Relaxed structures: amorphous SiO2/HfO2 with an oxide layer of 50% Ga and 50% Ra

Each slab has the added oxide between SiO2 below and HfO2 above. Learned potentials melted, quenched and relaxed it. DFT then relaxed only its middle, for up to 12 steps.

A slab (Ga4Hf24O106Ra4Si24), relaxed in r2SCAN:
162
Lattice="10.5 0 0 0 10.5 0 0 0 29" pbc="T T F"
O 8.869 8.301 5.151
O 10.175 5.834 5.272
O 0.759 0.532 5.408
O 6.502 7.397 5.398
O 6.655 10.052 5.401
O 6.299 2.237 5.537
O 0.396 3.266 5.454
O 8.28 4 5.552
O 0.887 8.255 5.713
Si 10.03 7.358 5.839
Si 7.415 8.677 5.795
Si 9.808 4.388 5.947
O 5.803 4.938 5.95
Si 6.811 3.659 6.144
Si 0.844 1.93 6.259
Si 6.358 0.833 6.382
Si 0.954 9.727 6.394
Si 6.037 6.415 6.593
O 2.39 1.992 6.822
O 4.859 0.7 7.098
O 2.43 9.941 7.062
O 4.779 7.23 7.235
O 7.738 0.859 7.281
O 9.678 7.114 7.402
O 7.6 8.695 7.437
O 10.159 9.803 7.416
Si 3.263 0.778 7.532
O 10.222 1.77 7.458
O 9.866 4.404 7.561
O 6.827 3.411 7.74
O 7.197 6.24 7.752
Si 9.21 0.554 7.928
Si 8.287 7.394 8.17
O 2.878 5.903 8.302
O 4.265 3.652 8.559
Si 3.914 7.117 8.578
O 1.646 3.724 8.831
Si 5.823 3.377 8.979
Si 0.096 4.183 8.956
O 3.091 0.916 9.142
Si 3.008 4.506 9.101
O 3.05 8.344 9.191
O 8.941 0.33 9.53
O 5.835 1.909 9.639
O 0.045 5.573 9.736
O 8.677 7.456 9.726
O 4.901 6.693 9.807
O 9.956 3.009 9.862
O 6.396 4.408 10.079
Si 10.012 6.892 10.491
O 0.76 7.909 10.471
Si 2.796 0.826 10.724
O 3.274 4.843 10.687
Si 2.293 8.329 10.654
Si 8.598 0.226 11.152
Si 5.753 1.559 11.214
O 1.605 1.867 11.179
Si 4.195 6.118 11.163
O 2.339 9.845 11.21
Si 0.074 2.495 11.268
O 7 0.575 11.48
O 4.239 0.984 11.514
O 3.173 7.32 11.64
Si 6.402 4.362 11.701
O 9.528 1.417 11.853
O 8.967 9.4 11.908
O 9.626 6.378 11.971
O 5.837 2.903 12.126
O 5.373 5.571 12.148
O 7.895 4.473 12.239
O 0.021 3.789 12.26
Si 9.381 4.923 12.69
O 7.11 8.01 13.543
O 0.506 8.273 13.639
Hf 9.123 8.546 13.82
O 9.58 5.102 14.236
Ra 4.15 9.79 14.297
Ga 6.121 6.854 14.423
O 4.288 6.614 14.5
Ra 1.397 6.344 14.912
O 6.837 5.373 15.136
Ra 10.425 1.752 15.165
O 9.112 9.932 15.248
O 4.724 1.669 15.281
O 9.164 7.343 15.685
Ga 8.523 5.547 15.817
O 2.162 3.478 15.996
O 2.217 0.385 16.061
Ga 3.208 1.916 16.17
O 5.625 8.159 16.203
O 9.03 3.679 16.342
Ga 4.17 7.012 16.287
O 2.823 8.222 16.28
Ra 6.101 3.425 16.759
Hf 9.275 8.998 17.056
O 3.889 5.621 17.505
O 7.509 0.048 17.633
O 0.177 0.096 17.649
Hf 2.11 9.481 17.646
O 0.517 8.124 17.656
O 0.664 5.403 17.786
O 8.032 5.438 17.752
Hf 2.32 4.122 17.915
O 7.766 8.062 17.936
Hf 6.04 9.138 17.913
O 4.189 10.145 17.895
O 3.545 2.465 18.046
Hf 9.589 4.065 18.228
O 0.862 2.898 18.571
O 8.982 2.319 19.016
O 5.919 2.168 19.149
O 5.677 7.644 19.188
O 2.55 7.783 19.215
Hf 0.699 6.82 19.33
Hf 4.261 1.046 19.352
Hf 7.534 1.019 19.414
Hf 0.287 1.107 19.36
Hf 7.699 6.578 19.381
Hf 4.171 6.375 19.48
O 2.198 0.216 19.588
O 9.442 7.563 19.713
O 2.436 5.099 19.807
O 9.284 5.06 19.928
O 5.814 5.213 19.884
O 5.872 10.226 19.863
O 9.265 10.408 19.936
O 0.567 1.044 21.508
O 4.07 1.039 21.508
O 7.575 1.042 21.512
O 0.571 6.294 21.52
O 4.072 6.289 21.517
O 7.578 6.292 21.516
O 0.574 3.767 21.716
O 4.07 3.763 21.706
O 7.575 3.765 21.711
O 0.574 9.014 21.708
O 4.075 9.012 21.702
O 7.579 9.014 21.706
Hf 2.323 4.881 22.003
Hf 5.823 4.88 21.997
Hf 9.325 4.883 22.004
Hf 2.325 10.129 21.988
Hf 5.826 10.13 21.991
Hf 9.326 10.133 21.994
Hf 0.572 2.291 23.098
Hf 4.071 2.291 23.093
Hf 7.573 2.294 23.098
Hf 0.575 7.547 23.103
Hf 4.076 7.545 23.098
Hf 7.577 7.546 23.099
O 2.32 0.998 23.459
O 5.822 0.998 23.464
O 9.322 1.001 23.469
O 2.324 3.44 23.531
O 5.819 3.44 23.521
O 9.322 3.442 23.53
O 5.828 6.25 23.469
O 2.325 6.252 23.474
O 9.324 6.253 23.478
O 2.328 8.695 23.521
O 5.826 8.692 23.519
O 9.326 8.697 23.526

A slab (Ga4Hf24O106Ra4Si24), relaxed in r2SCAN:
162
Lattice="10.5 0 0 0 10.5 0 0 0 29" pbc="T T F"
O 4.819 0.511 5.12
O 2.461 5.691 5.284
O 5.513 8.206 5.272
O 2.208 0.648 5.448
O 7.657 6.452 5.425
O 1.726 8.403 5.387
O 7.354 10.024 5.388
O 10.147 10.12 5.36
O 3.628 3.132 5.474
O 5.112 5.533 5.461
O 10.402 6.494 5.654
Si 5.764 9.775 5.715
Si 3.611 1.467 5.797
Si 3.704 4.766 5.887
Si 6.106 6.777 5.864
Si 1.471 6.856 5.922
Si 1.202 9.896 5.867
Si 8.765 9.824 6.205
Si 8.962 6.721 6.396
O 8.879 8.307 6.801
O 5.441 9.821 7.322
O 8.666 0.412 7.394
O 3.866 1.414 7.397
O 8.414 3.063 7.542
O 3.632 4.993 7.507
O 1.766 6.825 7.531
O 6.324 6.992 7.469
O 1.096 9.805 7.471
O 8.94 5.704 7.676
Si 5.03 0.634 8.214
Si 7.987 1.631 8.191
O 6.371 1.542 8.264
Si 3.048 6.274 8.352
Si 8.961 4.293 8.472
O 4.09 7.516 8.55
O 0.04 3.918 8.833
Si 5.629 7.087 8.912
O 0.989 1.369 9.024
Si 0.841 10.229 9.012
O 5.593 5.535 9.371
O 8.915 1.806 9.576
Si 10.451 2.446 9.618
O 4.564 0.257 9.708
O 8.008 4.343 9.735
O 2.54 5.788 9.815
O 9.982 9.824 9.771
O 2.026 9.536 9.895
O 6.337 7.966 10.069
Si 6.549 4.662 10.317
O 5.681 3.31 10.65
O 0.337 2.81 11.14
O 3.021 3.148 11.193
Si 4.707 10.483 11.295
Si 2.468 6.09 11.402
Si 2.004 9.14 11.468
O 6.948 5.499 11.583
Si 6.843 8.465 11.575
Ga 9.696 10.017 11.595
Si 4.53 2.942 11.746
O 1.731 7.53 11.667
O 8.447 8.604 11.698
O 6.182 9.96 11.668
O 3.549 9.514 11.933
Si 1.602 3.308 12.005
O 4.66 1.37 12.127
O 1.469 4.968 12.14
O 3.896 6.108 12.108
O 0.857 9.881 12.341
O 9.277 0.909 12.711
Ra 9.438 6.324 12.885
O 6.272 7.669 12.866
O 4.862 3.712 13.114
Hf 5.638 5.692 13.104
O 1.602 2.479 13.39
Ga 0.111 1.286 13.975
Ra 7.147 1.857 14.03
O 7.417 4.991 13.995
O 9.171 9.207 14.776
O 9.537 2.341 14.886
O 5.086 5.912 14.982
O 0.801 7.611 15.208
Ra 4.118 8.432 15.168
O 0.938 10.488 15.238
Ra 3.282 3.774 15.445
Si 0.1 9.066 15.521
O 0.6 4.353 15.556
O 8.728 6.754 15.701
Hf 6.995 5.55 15.848
Ga 7.757 8.602 15.799
O 6.5 10.161 15.798
Si 10.062 3.207 16.141
O 6.198 3.616 16.055
O 6.35 7.494 16.427
Hf 0.172 6.139 16.549
O 9.062 4.359 16.865
O 2.67 1.765 17.23
O 0.015 9.133 17.166
O 10.495 2.08 17.263
O 2.047 5.784 17.259
O 2.716 9.295 17.282
Hf 1.324 0.303 17.564
O 7.779 1.859 17.574
O 8.048 9.085 17.58
Hf 6.652 0.126 17.81
Hf 6.295 3.351 17.987
O 6.936 5.401 17.976
O 4.385 3.974 18.291
Ga 6.26 7.366 18.322
O 9.949 6.782 18.376
O 5.315 1.561 18.472
O 4.506 6.886 18.638
O 5.437 9.191 18.561
Hf 3.048 5.503 18.936
Hf 3.45 2.154 19.003
Hf 3.506 8.777 19.024
Hf 9.299 8.9 19.021
O 10.377 0.21 19.102
Hf 9.201 1.962 19.077
Hf 8.766 5.252 19.078
O 10.011 3.764 19.316
O 2.534 0.237 19.423
O 7.831 0.123 19.549
O 7.527 3.54 19.603
O 2.282 3.687 19.595
O 2.213 7.293 19.594
O 7.67 7.305 19.563
O 3.57 1.939 21.186
O 8.822 1.939 21.204
O 3.565 5.437 21.185
O 8.817 5.442 21.203
O 8.826 8.949 21.204
O 3.571 8.952 21.187
O 1.04 1.939 21.39
O 6.296 1.941 21.396
O 1.037 5.438 21.387
O 6.292 5.443 21.39
O 1.043 8.941 21.392
O 6.297 8.944 21.395
Hf 2.157 0.191 21.672
Hf 7.412 0.192 21.689
Hf 2.153 3.689 21.67
Hf 7.407 3.691 21.686
Hf 2.152 7.19 21.668
Hf 7.407 7.192 21.687
Hf 4.817 1.94 22.777
Hf 10.074 1.937 22.787
Hf 4.816 5.44 22.774
Hf 10.071 5.437 22.786
Hf 4.819 8.944 22.775
Hf 10.076 8.939 22.787
O 3.526 0.196 23.148
O 3.522 3.692 23.143
O 3.523 7.193 23.137
O 0.723 0.188 23.207
O 5.966 0.191 23.209
O 8.78 0.191 23.166
O 0.719 3.688 23.204
O 5.962 3.694 23.204
O 8.776 3.69 23.16
O 0.719 7.185 23.202
O 5.962 7.191 23.206
O 8.777 7.191 23.16

A slab (Ga4Hf24O106Ra4Si24), relaxed in r2SCAN:
162
Lattice="10.5 0 0 0 10.5 0 0 0 29" pbc="T T F"
O 3.032 5.545 5.137
O 3.666 2.724 5.214
O 1.016 7.548 5.172
O 8.821 7.913 5.438
O 10.329 9.98 5.362
O 4.324 0.111 5.598
O 6.169 8.656 5.562
O 1.853 0.997 5.745
O 6.963 6.157 5.802
Si 2.386 6.914 5.819
O 3.54 8.05 5.8
Si 10.304 8.427 5.84
O 9.912 2.078 5.859
Si 3.625 4.202 5.904
Si 3.38 1.358 6.066
Si 7.364 7.682 6.106
Si 4.714 9.126 6.143
Si 0.332 0.782 6.181
O 7.902 3.769 6.29
O 5.187 4.408 6.271
O 10.488 4.592 6.582
Si 6.7 4.818 6.648
Si 9.413 3.357 6.726
O 2.556 3.998 7.127
O 1.871 6.428 7.303
Si 1.29 4.928 7.539
O 10.494 8.426 7.471
O 3.558 1.579 7.673
O 7.48 7.823 7.705
O 4.841 9.188 7.745
O 0.295 0.471 7.784
O 9.469 2.91 8.287
O 6.757 5.049 8.259
Si 10.331 9.633 8.56
O 4.723 3.605 8.887
O 8.769 9.767 8.927
Si 4.162 2.097 9.027
O 0.949 4.354 9.028
Si 7.693 8.575 9.142
Si 4.956 9.821 9.211
O 5.254 0.921 9.369
Si 5.758 4.691 9.505
Si 10.138 3.548 9.606
O 3.476 9.466 9.742
O 6.313 9.119 9.756
O 0.795 9.5 9.857
O 2.925 1.985 10.056
O 5.212 6.136 10.052
O 9.445 4.803 10.416
O 8.361 7.77 10.409
Si 2.193 9.401 10.697
O 10.142 2.422 10.818
O 6.291 3.792 10.782
Si 5.295 6.861 11.539
Si 3.023 1.611 11.625
O 3.826 4.112 11.583
O 2.038 8.118 11.642
O 2.405 0.119 11.802
Si 10.174 5.144 11.818
O 4.902 8.421 11.834
O 1.286 5.105 11.879
Si 5.219 3.347 11.951
O 6.824 6.476 12.016
Si 8.175 7.341 11.962
O 4.624 1.797 12.058
O 9.577 6.549 12.349
Si 9.697 2.329 12.423
O 2.071 2.605 12.45
Si 2.503 4.184 12.538
O 4.247 6.227 12.589
O 8.095 2.149 12.817
O 9.719 3.985 12.912
Ga 3.393 7.873 12.913
O 8.1 8.345 13.249
O 5.888 3.801 13.335
O 0.014 1.363 13.396
Ra 0.475 9.175 13.816
O 2.662 4.527 14.067
Hf 7.641 3.596 14.217
O 2.636 7.77 14.542
O 7.779 5.495 14.65
Ra 7.327 0.056 14.759
Ga 7.856 7.27 14.932
Ra 4.726 5.667 15.064
Ra 0.545 5.366 15.156
Ga 0.07 1.591 15.435
O 9.489 7.674 15.628
O 6.299 8.003 15.634
O 6.553 2.742 15.672
O 9.357 3.054 15.701
O 9.638 0.073 15.794
O 1.66 2.038 16.149
O 4.027 3.964 17.429
O 0.972 6.8 17.374
O 4.258 6.798 17.449
O 7.772 9.52 17.449
Hf 5.977 3.073 17.549
O 7.714 4.428 17.517
O 0.951 9.324 17.546
O 4.218 9.309 17.527
O 0.695 4.069 17.612
O 7.793 7.07 17.602
Hf 9.609 8.148 17.56
Ga 2.344 2.955 17.678
Hf 6.041 8.134 17.688
Hf 9.264 3.118 17.764
O 5.05 1.41 17.856
Hf 2.583 8.01 17.871
O 7.558 1.977 18.303
O 9.908 1.381 18.63
O 2.479 1.369 18.784
Hf 0.874 0.139 19.031
Hf 4.197 0.145 18.989
Hf 7.964 0.177 19.011
Hf 4.232 5.423 19.018
Hf 0.81 5.517 19.041
Hf 7.77 5.701 19.061
O 9.639 6.725 19.125
O 5.958 6.725 19.245
O 5.928 4.146 19.439
O 2.552 6.667 19.368
O 6.1 9.621 19.422
O 2.508 4.121 19.476
O 9.464 4.21 19.515
O 2.556 9.338 19.533
O 9.572 9.436 19.471
O 4.291 0.065 21.147
O 4.29 5.31 21.148
O 0.784 0.063 21.152
O 7.794 0.059 21.156
O 0.781 5.31 21.152
O 7.786 5.309 21.152
O 0.785 2.786 21.34
O 4.288 2.789 21.341
O 7.785 2.782 21.341
O 0.789 8.038 21.343
O 4.293 8.04 21.332
O 7.795 8.035 21.343
Hf 2.535 3.906 21.634
Hf 6.039 3.906 21.635
Hf 9.534 3.905 21.634
Hf 2.542 9.157 21.63
Hf 6.045 9.158 21.63
Hf 9.542 9.158 21.641
Hf 0.787 1.321 22.733
Hf 4.289 1.323 22.73
Hf 7.787 1.321 22.736
Hf 0.786 6.572 22.732
Hf 4.289 6.575 22.725
Hf 7.788 6.57 22.734
O 2.543 0.033 23.097
O 6.039 0.034 23.099
O 9.542 0.033 23.113
O 2.537 5.285 23.098
O 6.039 5.284 23.104
O 9.536 5.281 23.104
O 2.536 2.474 23.161
O 6.037 2.475 23.165
O 9.535 2.473 23.161
O 2.542 7.724 23.155
O 6.037 7.725 23.155
O 9.539 7.723 23.168

A slab (Ga4Hf24O106Ra4Si24), relaxed in r2SCAN:
162
Lattice="10.5 0 0 0 10.5 0 0 0 29" pbc="T T F"
O 9.397 2.346 5.064
O 0.727 4.237 5.098
O 8.346 4.826 5.071
O 1.41 1.772 5.534
Si 9.644 3.925 5.466
O 10.32 10.194 5.555
O 3.377 3.662 5.742
O 6.551 6.678 5.678
Si 10.37 1.303 5.85
Si 1.814 3.294 5.944
O 2.364 9.515 6.059
Si 7.235 5.285 6.188
O 6.019 4.172 6.333
O 4.699 8.564 6.283
Si 0.819 9.331 6.51
O 4.219 6.012 6.603
Si 4.443 4.417 6.725
Si 5.361 7.169 6.67
O 0.429 7.787 6.838
O 9.6 4.135 7.053
Si 3.451 9.07 7.187
O 9.992 1.498 7.432
O 1.483 3.366 7.542
O 7.773 5.666 7.697
O 2.749 7.837 8.025
O 0.869 9.965 8.01
O 4.112 3.984 8.25
Si 0.24 4.218 8.172
Si 1.226 7.245 8.187
O 5.928 7.349 8.198
O 4.053 10.207 8.19
O 0.948 5.666 8.283
Si 10.428 0.563 8.685
Si 7.073 6.423 8.922
O 5.343 1.828 9.127
Si 5.104 0.228 9.338
Si 4.168 2.903 9.424
O 6.592 10.085 9.37
O 9.152 10.32 9.385
O 2.869 1.968 9.6
O 0.737 7.854 9.599
O 10.22 4.085 9.693
O 8.285 7.212 9.657
O 0.387 1.578 9.786
O 6.475 5.423 10.061
Si 7.872 10.292 10.364
Si 1.675 1.843 10.674
O 4.285 3.694 10.816
O 4.553 10.489 10.862
Si 0.97 7.395 11.121
Si 0.375 4.441 11.165
O 1.376 5.817 11.164
Si 8.503 7.524 11.229
O 7.741 1.095 11.325
O 7.982 9.042 11.415
O 1.466 3.229 11.453
O 1.783 0.533 11.565
Si 6.86 5.085 11.621
O 7.471 3.584 11.707
O 10.004 7.544 11.813
O 2.054 8.368 11.853
O 7.648 6.441 12.114
Si 4.906 0.164 12.434
Si 7.212 2.147 12.435
Si 4.59 3.605 12.39
O 9.928 4.603 12.386
O 5.44 2.033 12.48
O 5.582 4.89 12.62
Si 2.033 9.837 12.608
O 6.146 10.108 13.157
O 3.511 10.303 13.217
O 3.516 3.546 13.517
O 0.857 9.737 13.676
O 7.642 2.062 13.97
Ra 1.339 4.996 14.167
Ra 8.046 8.857 14.636
O 1.665 1.562 15.261
Ga 0.868 10.406 15.356
O 10.393 7.215 15.535
Ra 4.235 1.996 15.576
O 2.887 6.793 15.639
O 9.654 2.939 15.995
Hf 7.875 2.056 16.054
O 6.486 0.539 16.243
O 5.829 8.332 16.192
O 9.696 10.476 16.167
O 2.144 9.457 16.325
Ga 1.387 7.694 16.387
Ga 4.284 7.485 16.474
Ga 0.766 2.39 16.572
O 6.938 3.652 16.815
O 1.616 3.974 16.965
Ra 9.538 5.288 17.189
Hf 5.938 9.729 17.685
O 4.021 8.689 17.948
O 7.854 9.062 17.931
O 8.23 1.342 17.994
O 4.41 6.157 17.953
O 1.358 6.566 18.014
O 4.276 0.728 18.071
O 0.905 1.213 18.052
O 4.325 3.588 18.088
O 7.411 6.299 18.067
Hf 6.046 4.845 18.312
O 0.7 9.062 18.266
Hf 9.487 10.171 18.294
Hf 2.691 4.898 18.373
Hf 2.51 10.026 18.456
O 9.613 3.367 19.433
Hf 4.441 2.086 19.59
Hf 7.752 7.537 19.617
O 5.982 8.624 19.593
Hf 7.933 2.241 19.731
O 2.375 3.432 19.693
O 6.317 3.429 19.673
Hf 4.292 7.476 19.717
Hf 0.672 7.558 19.727
Hf 0.749 2.303 19.773
O 9.421 8.702 19.847
O 2.559 8.652 19.964
O 9.617 0.832 20.124
O 2.615 0.882 20.087
O 6.113 0.945 20.064
O 2.7 6.045 20.132
O 5.952 6.069 20.141
O 9.614 6.22 20.065
O 0.832 2 21.773
O 4.338 1.996 21.771
O 7.838 1.998 21.772
O 4.338 7.248 21.783
O 7.839 7.25 21.784
O 0.831 7.251 21.785
O 0.841 4.724 21.979
O 4.34 4.722 21.974
O 7.842 4.723 21.976
O 0.839 9.971 21.971
O 4.34 9.969 21.968
O 7.841 9.97 21.971
Hf 2.59 0.585 22.254
Hf 6.091 0.584 22.254
Hf 9.589 0.588 22.257
Hf 2.59 5.837 22.268
Hf 6.092 5.836 22.268
Hf 9.59 5.84 22.271
Hf 0.84 3.248 23.36
Hf 4.34 3.247 23.357
Hf 7.841 3.247 23.359
Hf 0.839 8.504 23.367
Hf 4.34 8.503 23.363
Hf 7.84 8.502 23.366
O 2.589 1.954 23.725
O 6.09 1.953 23.726
O 9.588 1.955 23.732
O 2.587 7.208 23.738
O 6.089 7.207 23.74
O 9.587 7.208 23.746
O 2.594 4.395 23.791
O 6.09 4.394 23.79
O 9.592 4.396 23.792
O 2.591 9.65 23.785
O 6.089 9.65 23.786
O 9.59 9.651 23.788

A slab (Ga4Hf24O106Ra4Si24), relaxed in r2SCAN:
162
Lattice="10.5 0 0 0 10.5 0 0 0 30" pbc="T T F"
O 9.19 0.723 5.515
O 6.332 1.3 5.495
O 3.861 0.31 5.658
O 1.359 10.039 5.741
O 3.289 8.157 5.922
O 3.444 5.372 6.074
Si 7.74 1.018 6.269
Si 4.929 1.329 6.348
Si 2.856 9.693 6.304
Si 10.483 0.13 6.386
O 4.402 2.863 6.428
Si 3.821 6.833 6.701
O 5.456 6.79 6.718
Si 3.469 4.04 7.024
O 7.414 4.981 6.988
O 1.947 3.514 7.074
O 8.003 7.577 7.084
O 7.447 10.14 7.051
O 9.841 3.925 7.222
O 0.426 1.409 7.257
O 7.867 2.301 7.256
O 9.927 9.384 7.26
Si 6.879 6.454 7.412
Si 0.567 2.962 7.648
Si 8.284 3.799 7.683
Si 8.409 9.022 7.689
O 5.157 0.792 7.882
O 3.045 9.826 7.934
O 3.082 6.84 8.179
O 3.98 4.497 8.529
O 5.314 8.679 8.702
Si 4.472 10.071 8.708
O 6.716 6.516 9.032
O 0.556 2.949 9.266
O 8.104 3.951 9.275
Si 3.275 5.774 9.332
O 8.279 9.181 9.281
O 10.204 0.362 9.805
Si 5.607 7.461 9.766
O 0.305 8.274 9.845
O 1.786 5.774 10.003
O 9.644 6.051 10.073
O 4.39 6.466 10.248
Si 9.641 9.391 10.174
O 4.389 10.493 10.241
Si 0.623 1.619 10.294
Si 0.546 6.765 10.441
O 2.122 1.061 10.536
Si 8.556 4.93 10.564
O 6.141 7.93 11.193
Si 3.203 0.127 11.318
O 7.35 5.582 11.428
O 2.688 9.075 11.589
O 9.441 4.185 11.69
O 9.202 9.24 11.743
O 0.078 1.927 11.773
O 0.906 7.093 12.029
Si 6.423 6.706 12.25
O 3.725 0.741 12.681
Si 9.854 3.022 12.711
Si 1.762 8.333 12.671
O 5.294 5.927 13.018
O 8.414 2.407 13.219
O 0.8 9.553 13.25
O 7.288 7.578 13.327
Si 9.688 9.292 13.28
O 0.278 3.351 13.964
O 2.428 7.707 14.02
O 6.452 1.078 14.099
O 8.978 10.475 14.116
Ga 4.678 0.647 14.217
O 9.597 7.953 14.218
Si 8.014 1.271 14.302
Ra 6.21 4.096 14.417
Si 8.212 7.084 14.528
O 8.55 5.536 14.606
Ra 0.685 5.572 15.131
O 4.591 9.522 15.085
O 3.71 1.866 15.197
Ga 2.965 8.888 15.272
O 8.48 1.871 15.768
Ra 0.879 1.516 15.913
O 7.603 7.554 15.975
O 1.924 9.367 16.608
O 5.916 1.273 16.896
Hf 4.225 2.313 17.057
O 2.439 3.508 17.107
O 5.411 3.942 17.16
Ga 7.553 1.813 17.334
O 9.488 5.341 17.437
Ga 8.169 6.581 17.401
Ra 5.866 9.278 17.555
O 3.498 0.632 18.255
O 8.031 0.438 18.503
O 6.949 5.85 18.567
O 8.123 8.049 18.628
O 0.428 0.279 18.65
O 7.697 3.067 18.733
Hf 2.214 9.541 18.663
O 0.444 2.875 18.793
O 3.759 8.261 18.773
O 0.502 8.252 18.888
Hf 2.318 3.976 19.015
O 4.141 2.883 19.132
Hf 5.67 4.346 19.196
Hf 9.503 4.255 19.154
Hf 9.386 9.567 19.23
O 3.77 5.409 19.262
O 0.917 5.326 19.481
O 5.804 0.514 20.21
Hf 4 1.297 20.359
Hf 0.528 1.521 20.368
Hf 7.512 1.585 20.384
O 9.113 5.754 20.418
Hf 7.416 6.945 20.369
Hf 0.412 6.986 20.428
Hf 4.16 7.087 20.364
O 2.265 0.201 20.484
O 9.287 0.403 20.737
O 5.804 5.73 20.716
O 2.216 2.845 20.791
O 9.326 2.944 20.834
O 6.032 3.03 20.825
O 5.835 8.239 20.784
O 2.268 7.803 20.88
O 9.264 8.252 20.886
O 0.55 1.753 22.499
O 4.046 1.754 22.501
O 7.549 1.754 22.5
O 0.55 7.004 22.503
O 4.047 7.003 22.504
O 7.546 7.005 22.504
O 0.547 4.275 22.692
O 4.048 4.276 22.697
O 7.548 4.276 22.695
O 0.547 9.525 22.694
O 4.051 9.528 22.693
O 7.547 9.525 22.698
Hf 2.297 3.158 22.985
Hf 5.797 3.159 22.985
Hf 9.298 3.157 22.984
Hf 2.299 8.408 22.987
Hf 5.796 8.407 22.99
Hf 9.298 8.408 22.989
Hf 0.548 0.492 24.081
Hf 4.049 0.492 24.082
Hf 7.548 0.491 24.083
Hf 0.548 5.741 24.082
Hf 4.047 5.742 24.085
Hf 7.548 5.742 24.083
O 2.296 1.782 24.457
O 5.799 1.776 24.452
O 9.297 1.778 24.453
O 2.295 4.59 24.511
O 5.799 4.586 24.514
O 9.298 4.588 24.512
O 2.297 7.032 24.46
O 5.795 7.027 24.46
O 9.298 7.029 24.457
O 2.299 9.842 24.51
O 5.797 9.836 24.519
O 9.299 9.838 24.515

A slab (Ga4Hf24O106Ra4Si24), relaxed in r2SCAN:
162
Lattice="10.5 0 0 0 10.5 0 0 0 29" pbc="T T F"
O 3.067 4.83 5.049
O 4.667 7.1 5.117
O 5.625 4.54 5.169
O 2.52 8.545 5.244
O 5.421 1.825 5.429
O 1.335 2.779 5.458
O 0.708 10.421 5.501
Si 4.436 5.567 5.563
O 0.04 7.7 5.578
O 4.965 9.688 5.561
O 9.241 5.176 5.689
O 3.071 0.876 5.95
O 7.597 3.036 5.928
Si 4.02 8.399 5.853
Si 5.995 3.208 6.033
Si 1.106 8.886 5.961
Si 1.522 1.25 6.064
Si 2.011 4.146 6.091
Si 4.64 0.647 6.195
Si 10.241 6.297 6.356
O 1.077 5.396 6.545
Si 8.636 4.002 6.658
O 4.352 5.691 7.183
O 9.753 3.099 7.399
O 2.792 3.655 7.444
O 3.855 8.33 7.483
O 1.115 1.322 7.609
O 5.402 3.393 7.558
O 1.316 8.785 7.588
O 5.012 0.699 7.779
O 7.817 4.798 7.815
O 9.558 6.74 7.776
Si 4.153 4.334 8.042
Si 10.461 2.067 8.417
Si 2.661 8.774 8.505
Si 8.626 5.834 8.744
O 7.256 6.77 9.03
O 9.55 0.796 9.074
O 3.102 10.177 9.185
Si 4.404 0.626 9.266
O 4.1 4.678 9.571
O 0.531 2.843 9.729
O 2.573 7.724 9.713
O 3.814 2.033 9.895
O 9.365 5.946 10.205
O 9.865 8.662 10.219
O 5.596 0.215 10.292
Si 6.51 7.04 10.431
O 5.133 7.886 10.365
Si 9.834 10.281 10.374
O 0.735 0.449 10.948
Si 4.572 5.081 11.046
Si 3.601 7.778 10.998
O 6.093 5.578 11.08
Si 9.24 7.376 11.089
Si 0.63 2.072 11.166
O 7.657 7.702 11.357
Si 3.617 2.411 11.461
O 8.808 0.007 11.62
O 3.563 6.216 11.572
Si 5.844 0.589 11.858
O 2.042 2.471 11.889
O 7.018 1.712 12.038
O 9.78 2.382 12.018
O 4.287 3.79 11.962
O 3.17 8.721 12.152
O 4.422 1.302 12.331
Si 8.559 1.364 12.512
O 9.881 7.158 12.54
O 6.028 9.809 12.784
Ra 2.57 10.459 13.941
Ra 2.353 6.228 14.015
O 8.565 1.24 14.086
Ga 9.531 8.11 14.086
Si 6.158 8.997 14.2
O 5.247 7.688 14.38
O 0.727 8.704 14.351
O 7.796 8.815 14.454
O 0.658 2.167 15.26
O 5.576 9.914 15.442
Ga 9.611 1.246 15.611
O 2.842 7.895 15.831
O 9.533 7.46 15.863
O 2.472 4.581 16.2
O 9.701 9.999 16.302
Hf 0.986 8.604 16.444
Ga 8.11 8.625 16.445
Hf 4.743 8.151 16.503
O 2.033 10.323 16.498
Ra 6.008 1.801 16.72
Hf 1.81 2.823 16.747
O 6.667 7.539 16.848
O 8.648 1.769 17.1
Ra 9.292 5.371 17.415
O 3.419 1.902 17.592
O 1.086 6.965 17.818
O 4.256 6.781 18.018
O 4.157 9.422 18.074
O 7.89 9.526 18.104
O 0.747 1.509 18.199
O 0.971 4.04 18.167
O 7.114 4.29 18.176
Hf 9.493 0.307 18.442
O 4.244 4.316 18.395
Hf 2.53 5.54 18.441
O 0.654 9.441 18.409
Hf 2.474 0.212 18.485
Ga 5.741 5.422 18.778
O 5.936 1.935 19.378
O 9.31 7.149 19.463
O 6.116 6.975 19.705
O 9.197 1.779 19.771
Hf 0.601 2.897 19.838
Hf 4.162 2.863 19.805
Hf 7.589 3.11 19.812
Hf 0.631 7.968 19.785
Hf 4.268 8.209 19.769
Hf 7.644 8.349 19.808
O 2.474 6.944 19.941
O 2.493 1.699 20.003
O 9.447 4.216 20.208
O 2.366 4.284 20.217
O 2.538 9.488 20.195
O 5.895 9.42 20.297
O 9.395 9.6 20.261
O 5.869 4.292 20.377
O 0.669 3.113 21.904
O 4.166 3.111 21.905
O 7.666 3.112 21.904
O 0.668 8.363 21.902
O 4.166 8.361 21.903
O 7.668 8.362 21.901
O 0.669 0.39 22.097
O 4.168 0.389 22.098
O 7.667 0.389 22.096
O 0.668 5.639 22.098
O 4.168 5.638 22.1
O 7.669 5.638 22.096
Hf 2.417 4.525 22.389
Hf 5.918 4.525 22.389
Hf 9.418 4.526 22.388
Hf 2.417 9.776 22.387
Hf 5.917 9.776 22.386
Hf 9.418 9.777 22.385
Hf 0.669 1.861 23.486
Hf 4.168 1.861 23.488
Hf 7.668 1.861 23.487
Hf 0.668 7.113 23.487
Hf 4.169 7.111 23.488
Hf 7.668 7.112 23.484
O 2.419 0.714 23.911
O 5.918 0.716 23.911
O 9.417 0.714 23.91
O 2.415 3.156 23.864
O 5.917 3.157 23.863
O 9.418 3.155 23.86
O 2.418 5.965 23.913
O 5.919 5.967 23.91
O 9.418 5.965 23.912
O 2.416 8.406 23.861
O 5.918 8.407 23.86
O 9.416 8.406 23.858
